Relaxed structures from a DFT study of interstitial H in amorphous In-Ga-Zn oxide (In:Ga:Zn = 4:1:1)

They can include metastable forms and reference structures, such as a clean host or a free molecule. Learned potentials proposed many of the starting structures, and made any amorphous part.

A periodic cell (Ga12HIn48O102Zn12, charge +1), relaxed in HSE06:
175
Lattice="13.0452 0 0 0 13.0452 0 0 0 13.0452" pbc="T T T"
O 3.255 8.415 0.105
O 9.925 5.383 0.295
O 9.611 2.448 0.363
Ga 2.58 12.641 0.357
O 5.401 6.023 0.453
O 7.652 8.061 0.51
O 0.811 9.666 0.542
In 12.628 11.509 0.513
O 7.083 3.473 0.574
O 12.422 4.288 0.644
O 0.326 6.862 0.602
O 8.511 11.146 0.693
In 6.566 12.139 0.737
O 6.033 9.999 0.75
O 2.563 1.383 0.912
O 10.875 8.164 1.026
Zn 10.626 0.969 1.305
In 4.072 10.095 1.275
O 2.295 4.371 1.402
O 12.617 1.643 1.465
In 4.372 4.444 1.468
In 8.786 4.139 1.619
In 11.52 6.174 1.558
O 4.526 12.214 1.595
O 7.476 0.794 1.737
In 1.632 8.057 1.841
Zn 6.51 6.868 1.854
O 1.587 12.107 1.923
In 7.988 9.623 1.991
Ga 12.383 3.331 2.285
O 11.939 11.075 2.443
Ga 6.473 2.092 2.6
O 4.771 2.74 2.61
In 1.344 1.035 2.686
O 10.604 3.644 2.69
O 7.936 5.745 2.684
O 2.494 6.552 2.92
In 11.333 9.051 2.944
O 2.976 9.485 2.888
O 12.891 5.247 3.039
Zn 1.026 10.645 3.039
O 10.11 0.642 3.135
Ga 1.664 4.842 3.087
O 5.236 5.515 3.214
O 6.911 8.268 3.226
O 7.051 11.229 3.172
O 7.711 3.282 3.391
O 10.749 6.882 3.416
O 0.301 8.775 3.355
O 0.741 2.916 3.495
In 4.505 12.764 3.531
O 9.356 9.259 3.576
In 8.22 12.893 3.701
O 6.143 0.856 4.067
Ga 6.691 4.775 4.144
In 8.737 7.117 4.076
In 11.367 12.223 4.139
O 0.092 0.23 4.278
O 2.942 0.863 4.29
In 9.715 2.832 4.365
In 3.826 6.469 4.488
In 6.179 9.741 4.504
Zn 3.886 2.876 4.579
O 2.718 4.519 4.589
O 4.489 11.049 4.691
In 11.911 5.748 4.802
Ga 3.184 9.576 4.888
O 1.609 10.768 4.99
O 4.703 8.291 5.1
O 11.588 10.189 5.063
Zn 13.017 2.339 5.24
O 9.529 12.01 5.22
O 8.435 1.426 5.309
O 7.264 6.086 5.322
O 5.73 3.553 5.38
O 10.201 4.686 5.359
O 2.195 8.102 5.641
In 1.588 12.762 5.638
O 11.146 2.103 5.705
In 0.3 9.111 5.653
In 9.578 9.935 5.663
In 6.533 1.634 6.041
O 12.2 7.412 5.968
O 0.007 4.369 6.123
O 9.169 7.842 6.077
O 7.467 10.107 6.095
O 0.848 1.379 6.716
O 3.428 2.898 6.702
In 2.011 4.491 6.71
O 3.825 5.775 6.724
Zn 4.421 11.746 6.655
O 6.036 12.695 6.657
In 9.781 0.811 6.82
O 3.695 9.961 6.947
In 11.044 3.845 7.107
In 7.41 7.119 7.106
In 3.717 7.841 7.267
Ga 7.322 11.524 7.253
O 11.562 12.874 7.298
In 5.133 4.183 7.42
In 10.794 7.518 7.442
O 2.792 12.559 7.392
Zn 2.649 1.522 7.783
O 9.433 2.697 7.849
O 0.204 10.212 7.796
O 6.579 2.623 7.877
O 10.225 9.552 7.991
O 8.545 12.676 7.96
Ga 12.706 1.052 8.199
O 10.241 5.585 8.162
O 5.647 7.804 8.22
O 6.879 5.37 8.351
In 2.453 10.556 8.467
O 12.086 2.775 8.61
In 11.434 11.276 8.622
O 12.425 7.222 8.836
O 2.324 8.139 8.806
O 1.866 4.663 8.898
O 7.26 10.527 8.879
In 8.258 3.9 8.966
O 8.192 7.759 8.985
Zn 0.265 8.931 9.198
O 1.359 1.456 9.257
O 4.401 3.079 9.279
Zn 5.602 9.486 9.283
Ga 8.819 9.489 9.428
Ga 5.911 2.066 9.542
O 6.011 0.287 9.683
O 4.208 10.705 9.669
In 1.318 6.527 9.789
Ga 6.652 6.792 9.835
O 12.291 12.908 9.781
H 10.618 3.339 9.862
In 0.454 3.281 10.041
In 11.164 5.934 9.981
O 9.752 11.154 10.015
In 7.898 12.402 9.989
O 1.445 10.896 10.231
O 10.102 3.976 10.403
O 7.135 3.019 10.635
O 5.154 5.734 10.576
In 1.325 12.917 10.56
In 3.45 4.195 10.693
O 12.89 5.171 10.87
O 0.74 8.269 10.99
O 5.864 8.337 11.026
In 4.811 12.177 11.01
O 8.986 0.576 11.245
Zn 11.056 0.616 11.227
O 7.794 5.967 11.155
O 10.8 7.346 11.345
O 8.616 9.234 11.358
O 3.255 0.426 11.459
O 12.192 2.222 11.516
O 2.594 5.997 11.473
O 6.667 11.282 11.574
O 1.735 3.286 11.71
In 2.029 9.674 11.852
In 6.404 4.625 11.997
In 4.372 7.108 12.012
O 11.722 10.313 12.046
Ga 6.907 9.433 12.178
In 9.812 11.012 12.158
In 10.931 3.655 12.373
In 9.064 7.186 12.373
O 5.888 0.731 12.547
In 7.781 1.744 12.512
O 4.526 3.608 12.453
In 12.271 8.383 12.482
O 0.841 12.849 12.54
O 3.349 11.115 12.611
Zn 4.157 1.737 12.754
In 1.151 5.088 12.798
Zn 0.721 1.866 12.864
O 10.96 12.705 12.96

A periodic cell (Ga12HIn48O102Zn12, charge +1), relaxed in r2SCAN:
175
Lattice="13.0452 0 0 0 13.0452 0 0 0 13.0452" pbc="T T T"
O 3.237 8.411 0.122
O 9.564 2.423 0.343
O 9.898 5.417 0.335
O 5.372 6.045 0.444
Ga 2.607 12.634 0.359
O 7.63 8.059 0.491
In 12.641 11.534 0.518
O 7.017 3.522 0.64
O 12.375 4.26 0.602
O 0.307 6.852 0.597
O 0.81 9.665 0.555
O 6.032 10.018 0.725
O 8.55 11.161 0.714
In 6.574 12.138 0.774
O 2.561 1.383 0.902
O 10.844 8.209 1.014
Zn 10.602 0.952 1.281
In 4.069 10.084 1.275
O 12.596 1.602 1.44
O 2.257 4.314 1.385
In 4.342 4.453 1.469
In 8.782 4.155 1.63
In 11.504 6.174 1.555
O 4.495 12.228 1.572
O 7.475 0.827 1.711
Zn 6.477 6.866 1.85
In 1.633 8.037 1.834
O 1.573 12.089 1.903
In 7.996 9.609 1.976
Ga 12.364 3.31 2.241
O 11.91 11.093 2.427
Ga 6.46 2.123 2.592
O 4.741 2.729 2.614
In 1.344 1.032 2.679
O 10.598 3.643 2.678
O 7.914 5.758 2.69
O 2.511 6.509 2.876
In 11.328 9.061 2.948
O 2.98 9.471 2.899
O 12.879 5.246 3.014
Zn 1.039 10.632 3.036
O 10.104 0.66 3.121
Ga 1.645 4.808 3.076
O 7.018 11.254 3.124
O 5.233 5.52 3.196
O 6.888 8.269 3.198
O 7.718 3.28 3.395
O 10.75 6.893 3.419
O 0.307 8.775 3.355
O 0.72 2.916 3.469
In 4.514 12.77 3.526
O 9.337 9.265 3.586
In 8.213 12.901 3.708
O 6.16 0.863 4.054
Ga 6.692 4.784 4.137
In 8.734 7.123 4.075
In 11.368 12.238 4.153
O 0.104 0.225 4.267
O 2.946 0.87 4.277
In 9.718 2.814 4.358
In 3.812 6.457 4.486
In 6.169 9.739 4.485
Zn 3.894 2.867 4.577
O 2.709 4.498 4.579
O 4.485 11.053 4.693
In 11.904 5.723 4.802
Ga 3.192 9.564 4.894
O 1.615 10.749 4.989
O 4.713 8.279 5.105
O 11.595 10.188 5.055
Zn 13.023 2.36 5.235
O 9.516 12.004 5.218
O 8.442 1.416 5.325
O 7.244 6.107 5.313
O 5.738 3.572 5.354
O 10.181 4.669 5.371
O 2.203 8.062 5.622
In 1.614 12.753 5.628
O 11.155 2.082 5.705
In 0.302 9.091 5.66
In 9.588 9.93 5.673
In 6.527 1.644 6.039
O 12.194 7.397 5.974
O 0.007 4.353 6.1
O 9.187 7.839 6.08
O 7.462 10.07 6.085
O 6.053 12.677 6.643
O 0.911 1.397 6.669
O 3.475 2.877 6.677
In 2.02 4.455 6.705
O 3.844 5.757 6.714
Zn 4.439 11.731 6.674
In 9.794 0.815 6.846
O 3.704 9.943 6.933
In 11.018 3.809 7.141
In 7.421 7.117 7.102
Ga 7.334 11.5 7.228
O 11.607 12.846 7.247
In 3.724 7.815 7.264
In 5.182 4.188 7.422
O 2.811 12.548 7.401
In 10.784 7.487 7.461
Zn 2.716 1.522 7.785
O 0.211 10.172 7.779
O 6.6 2.623 7.856
O 9.423 2.642 7.952
O 10.23 9.558 8.016
O 8.592 12.607 7.956
Ga 12.773 1.03 8.134
O 10.178 5.556 8.154
O 5.652 7.802 8.234
O 6.906 5.373 8.367
O 12.184 2.743 8.51
In 2.444 10.528 8.454
In 11.445 11.268 8.611
O 12.404 7.195 8.843
O 2.334 8.143 8.807
O 1.893 4.647 8.887
O 7.262 10.494 8.861
O 8.214 7.744 8.982
In 8.452 4.073 9.094
O 1.408 1.447 9.227
Zn 0.229 8.919 9.207
O 4.415 3.04 9.27
Zn 5.581 9.494 9.257
Ga 8.827 9.465 9.424
Ga 5.975 2.092 9.523
O 4.23 10.752 9.631
O 6.075 0.302 9.689
O 12.353 12.879 9.734
In 1.312 6.514 9.776
Ga 6.611 6.798 9.808
In 0.426 3.266 10.024
In 11.133 5.897 10.021
In 7.901 12.332 9.968
O 9.742 11.185 10.067
O 1.443 10.884 10.222
H 9.086 1.578 10.257
O 5.113 5.738 10.537
In 1.4 12.917 10.535
O 9.984 4.229 10.553
O 7.155 3.025 10.683
In 3.436 4.183 10.655
O 9.078 0.879 10.935
O 12.924 5.177 10.867
O 0.741 8.262 10.978
O 5.824 8.369 11.008
In 4.846 12.192 11.009
Zn 11.268 0.549 11.217
O 7.724 6.021 11.159
O 10.793 7.422 11.312
O 8.608 9.214 11.349
O 3.289 0.444 11.463
O 12.232 2.206 11.518
O 2.578 5.99 11.476
O 6.735 11.306 11.575
O 1.746 3.254 11.687
In 2.022 9.675 11.849
In 6.374 4.657 12
In 4.337 7.114 11.987
O 11.801 10.334 11.993
Ga 6.894 9.411 12.168
In 9.851 10.866 12.193
In 10.875 3.64 12.289
O 4.515 3.617 12.448
In 9.067 7.161 12.366
O 5.892 0.729 12.54
In 12.279 8.377 12.481
O 0.852 12.849 12.513
In 7.705 1.82 12.563
O 3.372 11.112 12.583
Zn 4.136 1.763 12.737
In 1.123 5.062 12.778
Zn 0.742 1.872 12.856
O 10.886 12.703 12.89

A periodic cell (Ga12HIn48O102Zn12, charge +1), relaxed in HSE06:
175
Lattice="13.0452 0 0 0 13.0452 0 0 0 13.0452" pbc="T T T"
O 3.245 8.418 0.107
O 9.562 2.428 0.333
Ga 2.576 12.634 0.341
O 9.9 5.419 0.36
O 5.373 6.042 0.453
O 7.653 8.07 0.49
In 12.633 11.524 0.513
O 7.045 3.545 0.617
O 12.375 4.264 0.603
O 0.32 6.846 0.6
O 0.81 9.659 0.55
O 6.029 10.018 0.72
O 8.526 11.142 0.682
In 6.57 12.137 0.778
O 2.551 1.371 0.901
O 10.883 8.19 1.028
Zn 10.597 0.958 1.276
In 4.07 10.091 1.261
O 12.595 1.611 1.437
O 2.275 4.348 1.388
In 4.356 4.45 1.468
In 8.783 4.156 1.639
In 11.514 6.176 1.558
O 4.513 12.214 1.59
O 7.465 0.823 1.73
Zn 6.495 6.867 1.85
In 1.633 8.042 1.831
O 1.546 12.095 1.882
In 7.994 9.614 1.975
Ga 12.357 3.311 2.245
O 11.905 11.076 2.416
Ga 6.464 2.107 2.628
O 4.758 2.738 2.612
In 1.324 1.023 2.675
O 10.584 3.605 2.683
O 7.914 5.753 2.704
O 2.483 6.528 2.901
In 11.336 9.05 2.939
O 2.977 9.48 2.877
O 12.869 5.229 3.021
Zn 1.041 10.628 3.022
O 10.099 0.622 3.11
Ga 1.642 4.819 3.074
O 7.042 11.243 3.131
O 5.224 5.517 3.209
O 6.901 8.277 3.202
O 0.305 8.771 3.347
O 7.715 3.284 3.403
O 10.75 6.877 3.425
O 0.711 2.902 3.467
In 4.505 12.76 3.53
O 9.349 9.247 3.564
In 8.221 12.89 3.71
O 6.147 0.848 4.069
Ga 6.687 4.79 4.143
In 8.74 7.12 4.077
In 11.359 12.219 4.128
O 0.091 0.197 4.254
O 2.929 0.842 4.261
In 9.714 2.824 4.377
In 3.804 6.459 4.481
In 6.17 9.735 4.482
Zn 3.896 2.894 4.577
O 2.7 4.509 4.577
O 4.492 11.042 4.684
In 11.909 5.724 4.807
Ga 3.19 9.559 4.883
O 1.613 10.74 4.977
O 4.702 8.28 5.078
O 11.591 10.174 5.05
Zn 13.017 2.367 5.247
O 9.522 11.988 5.203
O 8.443 1.411 5.322
O 7.265 6.102 5.321
O 5.736 3.563 5.359
O 10.206 4.663 5.379
O 2.2 8.071 5.624
In 0.303 9.086 5.637
In 9.582 9.922 5.637
In 1.599 12.737 5.605
O 11.142 2.091 5.716
In 6.53 1.63 6.038
O 12.201 7.395 5.973
O 0.021 4.358 6.104
O 9.188 7.847 6.086
O 7.47 10.091 6.062
O 6.048 12.673 6.649
O 0.881 1.353 6.667
O 3.448 2.888 6.686
In 2.023 4.475 6.712
O 3.845 5.759 6.71
Zn 4.435 11.722 6.665
In 9.78 0.843 6.864
O 3.698 9.932 6.93
In 7.433 7.093 7.115
In 11.024 3.818 7.151
Ga 7.342 11.507 7.216
In 3.72 7.815 7.258
O 11.56 12.865 7.288
In 5.174 4.177 7.422
O 2.796 12.534 7.368
In 10.801 7.499 7.456
Zn 2.672 1.502 7.747
O 6.575 2.609 7.836
O 0.21 10.191 7.789
O 9.419 2.678 7.955
O 10.243 9.545 8.046
O 8.569 12.637 7.954
Ga 12.757 1.028 8.149
O 10.208 5.575 8.16
O 5.647 7.792 8.22
O 6.918 5.363 8.378
In 2.455 10.534 8.445
O 12.194 2.752 8.51
In 11.44 11.268 8.609
O 12.414 7.196 8.843
O 2.331 8.131 8.798
O 7.274 10.498 8.845
O 1.891 4.659 8.888
O 8.192 7.75 8.982
In 8.474 4.097 9.119
O 1.4 1.442 9.231
Zn 0.257 8.906 9.188
O 4.45 3.097 9.285
Zn 5.596 9.489 9.256
Ga 8.826 9.467 9.421
Ga 5.988 2.112 9.518
O 4.254 10.777 9.592
O 6.075 0.326 9.714
O 12.362 12.867 9.738
In 1.325 6.516 9.788
Ga 6.61 6.803 9.814
In 0.433 3.274 10.022
In 11.16 5.912 10.023
In 7.886 12.331 9.962
O 9.735 11.203 10.064
O 1.49 10.889 10.223
H 9.039 1.571 10.296
In 1.402 12.912 10.528
O 10.001 4.266 10.566
O 5.121 5.75 10.56
O 7.172 3.035 10.676
In 3.441 4.192 10.671
O 12.941 5.183 10.86
O 9.038 0.866 10.96
O 0.747 8.268 10.98
O 5.828 8.371 11.014
In 4.843 12.192 10.993
Zn 11.283 0.551 11.225
O 7.72 6.028 11.171
O 10.799 7.4 11.341
O 8.613 9.22 11.339
O 3.289 0.427 11.467
O 12.224 2.227 11.512
O 2.589 5.99 11.482
O 6.715 11.303 11.555
O 1.745 3.267 11.682
In 2.015 9.674 11.857
In 6.377 4.659 11.995
In 4.348 7.114 12.001
O 11.78 10.317 12.023
Ga 6.904 9.422 12.166
In 9.845 10.875 12.179
In 10.87 3.649 12.297
In 9.066 7.149 12.365
O 4.525 3.611 12.451
In 12.285 8.369 12.483
O 0.833 12.847 12.495
O 5.908 0.726 12.557
In 7.699 1.828 12.573
O 3.354 11.114 12.593
Zn 4.144 1.75 12.748
In 1.126 5.064 12.778
Zn 0.731 1.875 12.851
O 10.888 12.694 12.889

A periodic cell (Ga12HIn48O102Zn12, charge +1), relaxed in r2SCAN:
175
Lattice="13.0452 0 0 0 13.0452 0 0 0 13.0452" pbc="T T T"
O 3.244 8.396 0.131
O 9.893 5.426 0.331
O 9.607 2.465 0.377
Ga 2.616 12.636 0.37
O 5.365 6.024 0.466
O 7.626 8.046 0.524
In 12.639 11.516 0.519
O 7.028 3.438 0.646
O 12.364 4.272 0.609
O 0.308 6.854 0.598
O 0.816 9.666 0.565
O 8.536 11.188 0.734
In 6.559 12.138 0.718
O 6.035 9.994 0.757
O 2.571 1.388 0.909
O 10.858 8.191 1.048
Zn 10.628 0.971 1.27
In 4.07 10.08 1.289
O 2.241 4.306 1.388
O 12.612 1.617 1.465
In 4.323 4.464 1.493
In 8.788 4.149 1.616
In 11.5 6.174 1.557
O 4.507 12.22 1.575
O 7.479 0.786 1.72
In 1.641 8.025 1.834
Zn 6.48 6.86 1.852
O 1.62 12.095 1.943
In 7.978 9.626 1.975
Ga 12.371 3.323 2.243
Ga 6.466 2.122 2.532
O 11.953 11.094 2.457
O 4.753 2.757 2.633
In 1.365 1.043 2.68
O 10.624 3.698 2.732
O 7.915 5.748 2.683
O 2.544 6.491 2.862
O 2.993 9.45 2.916
O 12.895 5.274 3.022
In 11.348 9.07 2.957
Zn 1.056 10.622 3.034
O 10.103 0.681 3.123
Ga 1.652 4.801 3.082
O 6.903 8.253 3.239
O 7.002 11.222 3.163
O 5.256 5.534 3.255
O 7.737 3.252 3.384
O 10.746 6.879 3.449
O 0.323 8.758 3.367
O 0.728 2.933 3.478
In 4.521 12.766 3.525
O 9.351 9.294 3.571
In 8.188 12.868 3.695
O 6.153 0.876 4.041
In 8.716 7.192 4.013
Ga 6.721 4.754 4.142
In 9.718 2.632 4.243
In 11.388 12.227 4.164
O 0.101 0.26 4.287
O 2.957 0.879 4.287
In 3.796 6.466 4.51
In 6.178 9.742 4.524
Zn 3.905 2.871 4.592
O 2.693 4.505 4.607
O 4.484 11.052 4.703
In 11.956 5.785 4.798
Ga 3.207 9.565 4.906
O 1.627 10.763 4.996
O 4.745 8.266 5.141
O 11.606 10.18 5.062
Zn 13.017 2.31 5.21
O 9.533 12.002 5.19
O 8.43 1.366 5.325
O 10.1 4.654 5.343
O 5.746 3.569 5.375
O 7.527 5.91 5.375
H 9.283 5.131 5.602
O 2.225 8.059 5.62
In 1.631 12.772 5.638
O 11.144 2.145 5.684
In 0.328 9.121 5.676
In 9.592 9.942 5.687
In 6.523 1.636 6.04
O 12.239 7.417 5.99
O 12.988 4.381 6.096
O 9.201 7.833 6.056
O 7.477 10.081 6.114
O 6.057 12.67 6.636
O 0.908 1.415 6.684
O 3.465 2.877 6.687
In 2 4.446 6.713
O 3.845 5.752 6.738
Zn 4.44 11.734 6.679
In 9.793 0.826 6.854
O 3.708 9.944 6.944
In 7.481 7.077 7.134
In 11.067 3.807 7.17
O 11.607 12.857 7.228
In 3.748 7.814 7.287
Ga 7.332 11.505 7.265
In 5.174 4.175 7.445
O 2.817 12.555 7.415
In 10.822 7.556 7.461
Zn 2.723 1.531 7.828
O 9.393 2.706 7.806
O 0.215 10.184 7.781
O 6.578 2.595 7.886
O 10.215 9.583 7.957
O 8.594 12.623 7.968
O 10.256 5.593 8.053
Ga 12.773 1.013 8.154
O 5.695 7.779 8.237
O 6.932 5.341 8.392
O 12.159 2.712 8.535
In 2.445 10.533 8.466
In 11.428 11.282 8.61
O 2.337 8.135 8.812
O 1.846 4.64 8.875
O 12.403 7.25 8.87
O 7.255 10.505 8.893
O 8.259 7.732 9.013
In 8.394 3.909 9.13
O 1.385 1.43 9.243
O 4.365 3.002 9.277
Zn 0.241 8.967 9.251
Zn 5.597 9.476 9.282
Ga 8.825 9.476 9.449
Ga 5.919 2.043 9.543
O 6.016 0.253 9.654
O 4.199 10.683 9.674
In 1.288 6.518 9.774
Ga 6.624 6.76 9.831
O 12.288 12.901 9.758
In 0.395 3.256 10.043
In 11.097 5.919 9.983
O 9.757 11.13 10.025
In 7.904 12.383 9.999
O 1.409 10.873 10.229
O 9.966 4.242 10.504
O 5.108 5.702 10.546
In 1.326 12.907 10.565
O 7.108 2.988 10.686
In 3.419 4.168 10.671
O 12.881 5.174 10.859
O 0.745 8.259 11.002
O 5.826 8.335 11.017
In 4.809 12.171 11.009
O 8.998 0.576 11.24
Zn 11.044 0.626 11.194
O 7.7 6.005 11.213
O 10.784 7.41 11.321
O 8.595 9.236 11.383
O 3.255 0.43 11.46
O 12.187 2.195 11.522
O 2.563 5.98 11.467
O 6.671 11.274 11.589
O 1.714 3.251 11.697
In 2.034 9.666 11.858
In 6.365 4.607 12.028
In 4.335 7.089 11.992
O 11.745 10.327 12.027
Ga 6.877 9.406 12.177
In 9.818 11.006 12.174
In 10.866 3.678 12.261
In 9.054 7.18 12.369
O 5.867 0.734 12.529
In 7.779 1.739 12.52
O 4.489 3.616 12.466
In 12.259 8.384 12.486
O 3.369 11.102 12.6
O 0.863 12.842 12.555
Zn 4.143 1.748 12.738
In 1.108 5.065 12.778
Zn 0.708 1.854 12.854
O 10.967 12.714 12.945

A periodic cell (Ga12HIn48O102Zn12, charge +1), relaxed in HSE06:
175
Lattice="13.0452 0 0 0 13.0452 0 0 0 13.0452" pbc="T T T"
O 3.249 8.401 0.12
Ga 2.587 12.636 0.348
O 9.606 2.466 0.365
O 9.895 5.427 0.357
O 5.365 6.021 0.475
O 7.649 8.052 0.527
In 12.63 11.512 0.518
O 7.059 3.457 0.612
O 12.369 4.277 0.608
O 0.321 6.848 0.603
O 0.813 9.662 0.566
O 8.514 11.162 0.706
In 6.559 12.137 0.715
O 6.033 9.991 0.753
O 2.56 1.376 0.908
O 10.897 8.177 1.064
Zn 10.623 0.975 1.268
In 4.071 10.085 1.276
O 2.265 4.346 1.393
O 12.609 1.626 1.46
In 4.342 4.452 1.489
In 8.788 4.144 1.622
In 11.508 6.176 1.561
O 4.523 12.205 1.588
O 7.473 0.768 1.748
Zn 6.5 6.858 1.85
In 1.639 8.029 1.836
O 1.588 12.101 1.918
In 7.976 9.625 1.979
Ga 12.368 3.326 2.244
O 11.939 11.085 2.448
Ga 6.47 2.094 2.572
O 4.77 2.754 2.624
In 1.346 1.035 2.672
O 10.612 3.663 2.729
O 7.912 5.733 2.7
O 2.509 6.516 2.901
O 2.987 9.464 2.894
O 12.884 5.256 3.029
In 11.352 9.064 2.953
Zn 1.06 10.618 3.019
O 10.094 0.671 3.125
Ga 1.649 4.814 3.082
O 6.917 8.252 3.247
O 7.023 11.201 3.175
O 5.247 5.519 3.265
O 7.736 3.244 3.389
O 0.317 8.759 3.36
O 0.72 2.919 3.474
O 10.742 6.86 3.453
In 4.51 12.752 3.526
O 9.361 9.269 3.556
In 8.19 12.851 3.701
In 8.719 7.183 4.018
O 6.137 0.855 4.06
Ga 6.722 4.754 4.146
In 11.376 12.211 4.147
In 9.72 2.608 4.242
O 0.083 0.242 4.277
O 2.94 0.85 4.269
In 3.798 6.461 4.505
In 6.18 9.733 4.525
Zn 3.904 2.891 4.591
O 2.683 4.51 4.606
O 4.49 11.04 4.696
In 11.957 5.785 4.802
Ga 3.203 9.559 4.895
O 1.623 10.756 4.983
O 4.728 8.267 5.112
O 11.601 10.169 5.061
Zn 13.006 2.302 5.215
O 9.534 11.977 5.16
O 8.429 1.354 5.333
O 10.119 4.651 5.35
O 5.741 3.555 5.376
O 7.527 5.91 5.38
H 9.304 5.129 5.593
O 2.218 8.071 5.627
In 1.615 12.754 5.613
O 11.129 2.158 5.699
In 0.326 9.118 5.658
In 9.587 9.93 5.663
In 6.522 1.621 6.04
O 12.239 7.418 5.985
O 12.996 4.389 6.098
O 9.196 7.834 6.064
O 7.482 10.099 6.099
O 0.877 1.367 6.681
O 3.435 2.888 6.696
In 2 4.466 6.717
O 3.847 5.755 6.729
Zn 4.436 11.725 6.67
O 6.051 12.668 6.654
In 9.774 0.869 6.89
O 3.701 9.932 6.939
In 7.488 7.057 7.146
In 11.074 3.819 7.177
In 3.74 7.815 7.28
Ga 7.339 11.512 7.261
O 11.555 12.88 7.263
In 5.164 4.165 7.44
O 2.8 12.54 7.38
In 10.834 7.564 7.457
Zn 2.672 1.507 7.784
O 9.399 2.741 7.836
O 0.21 10.203 7.79
O 6.56 2.59 7.861
O 10.219 9.576 7.969
O 8.579 12.644 7.971
O 10.289 5.609 8.064
Ga 12.755 1.011 8.17
O 5.687 7.772 8.223
O 6.942 5.338 8.403
O 12.176 2.725 8.53
In 2.458 10.54 8.457
In 11.419 11.284 8.601
O 2.335 8.127 8.806
O 1.842 4.657 8.87
O 12.41 7.256 8.87
O 7.266 10.515 8.887
O 8.235 7.742 9.013
O 1.38 1.425 9.248
In 8.416 3.946 9.16
Zn 0.268 8.958 9.235
O 4.406 3.069 9.288
Zn 5.609 9.473 9.28
Ga 8.822 9.482 9.445
Ga 5.937 2.07 9.533
O 4.229 10.723 9.623
O 6.028 0.287 9.688
In 1.3 6.521 9.784
Ga 6.622 6.769 9.836
O 12.296 12.888 9.757
In 0.403 3.265 10.041
In 11.128 5.935 9.988
O 9.758 11.137 10.027
In 7.901 12.389 10
O 1.456 10.875 10.229
O 9.983 4.281 10.524
O 5.115 5.72 10.57
In 1.328 12.898 10.555
O 7.127 3.008 10.675
In 3.427 4.179 10.686
O 12.902 5.182 10.85
O 0.749 8.265 11.007
O 5.827 8.342 11.025
In 4.811 12.176 10.991
O 8.986 0.583 11.237
Zn 11.046 0.626 11.2
O 7.696 6.012 11.219
O 10.789 7.388 11.35
O 8.597 9.239 11.376
O 3.257 0.41 11.469
O 12.178 2.214 11.513
O 2.573 5.981 11.471
O 6.656 11.279 11.581
O 1.715 3.265 11.69
In 2.021 9.666 11.872
In 6.367 4.613 12.023
In 4.345 7.091 12.007
O 11.731 10.311 12.059
Ga 6.886 9.417 12.176
In 9.816 10.997 12.17
In 10.865 3.686 12.272
In 9.05 7.166 12.366
In 7.779 1.752 12.508
O 4.499 3.611 12.467
In 12.265 8.376 12.491
O 0.844 12.838 12.533
O 5.888 0.74 12.552
O 3.353 11.1 12.607
Zn 4.153 1.737 12.752
Zn 0.693 1.855 12.845
In 1.115 5.068 12.779
O 10.96 12.703 12.945
